Relaxed structures: Ba4SbBiO

Superlattices of Ba4SbBiO and Sr4SbBiO were built with (110) interfaces. Each has n planes of Ba and then n of Sr, and n was varied. Indices refer to the conventional cell of the ordered crystal (I4mm). Each stands free: its atoms and lattice relaxed, so the two kinds of layer share one in-plane lattice. The two pure crystals are given unstrained, in the same structure.

Ba4SbBiO (I4mm), relaxed in PBEsol (VASP):
{"group": "I4mm", "cell": {"a": 5.189, "c": 18.611}, "sites": [["Ba", "2a", 0, 0, 0.6526], ["Ba", "2a", 0, 0, 0.9999], ["Ba", "4b", 0, 0.5, 0.3378], ["Bi", "2a", 0, 0, 0.1975], ["O", "2a", 0, 0, 0.8599], ["Sb", "2a", 0, 0, 0.4705]]}

Ba2Sr2SbBiO (I4mm), 1 + 1 superlattice, relaxed in PBEsol (VASP):
{"group": "I4mm", "cell": {"a": 5.085, "c": 18.228}, "sites": [["Ba", "4b", 0, 0.5, 0.3382], ["Bi", "2a", 0, 0, 0.1924], ["O", "2a", 0, 0, 0.8662], ["Sb", "2a", 0, 0, 0.4727], ["Sr", "2a", 0, 0, 0.0007], ["Sr", "2a", 0, 0, 0.6476]]}

Ba2Sr2SbBiO (I4mm), 1 + 1 superlattice, relaxed in r2SCAN (VASP):
{"group": "I4mm", "cell": {"a": 5.154, "c": 18.437}, "sites": [["Ba", "4b", 0, 0.5, 0.3384], ["Bi", "2a", 0, 0, 0.1923], ["O", "2a", 0, 0, 0.8656], ["Sb", "2a", 0, 0, 0.4734], ["Sr", "2a", 0, 0, 0.0004], ["Sr", "2a", 0, 0, 0.6475]]}

Ba2Sr2SbBiO (Cm), 2 + 2 superlattice, relaxed in PBEsol (VASP):
{"group": "Cm", "cell": {"a": 18.094, "b": 7.152, "c": 7.187, "beta": 90.03}, "sites": [["Ba", "2a", 0.343, 0.5, 0.5035], ["Ba", "2a", 0.4988, 0, 0.5027], ["Ba", "4b", 0.163, 0.2494, 0.2496], ["Bi", "2a", 0.3005, 0, 0.5121], ["Bi", "2a", 0.3047, 0.5, 0.9958], ["O", "2a", 0.1395, 0, 0.9876], ["O", "2a", 0.1472, 0.5, 0.5127], ["Sb", "2a", 0.0275, 0.5, 0.9969], ["Sb", "2a", 0.03, 0, 0.5053], ["Sr", "2a", 0.0024, 0, 0.9912], ["Sr", "2a", 0.3475, 0, 0.9916], ["Sr", "4b", 0.1605, 0.2497, 0.7507]]}

Ba2Sr2SbBiO (Cm), 2 + 2 superlattice, relaxed in r2SCAN (VASP):
{"group": "Cm", "cell": {"a": 18.293, "b": 7.244, "c": 7.281, "beta": 90.03}, "sites": [["Ba", "2a", 0.3422, 0.5, 0.5041], ["Ba", "2a", 0.4985, 0, 0.5028], ["Ba", "4b", 0.1629, 0.2495, 0.2498], ["Bi", "2a", 0.3002, 0, 0.5123], ["Bi", "2a", 0.3044, 0.5, 0.9958], ["O", "2a", 0.1403, 0, 0.9868], ["O", "2a", 0.1489, 0.5, 0.5138], ["Sb", "2a", 0.0271, 0.5, 0.9964], ["Sb", "2a", 0.0297, 0, 0.5055], ["Sr", "2a", 0.0027, 0, 0.9908], ["Sr", "2a", 0.3473, 0, 0.9907], ["Sr", "4b", 0.1604, 0.2497, 0.7507]]}

Sr4SbBiO (I4mm), relaxed in PBEsol (VASP):
{"group": "I4mm", "cell": {"a": 4.943, "c": 17.482}, "sites": [["Bi", "2a", 0, 0, 0.1971], ["O", "2a", 0, 0, 0.8524], ["Sb", "2a", 0, 0, 0.4726], ["Sr", "2a", 0, 0, 0.6586], ["Sr", "2a", 0, 0, 0.9988], ["Sr", "4b", 0, 0.5, 0.3383]]}
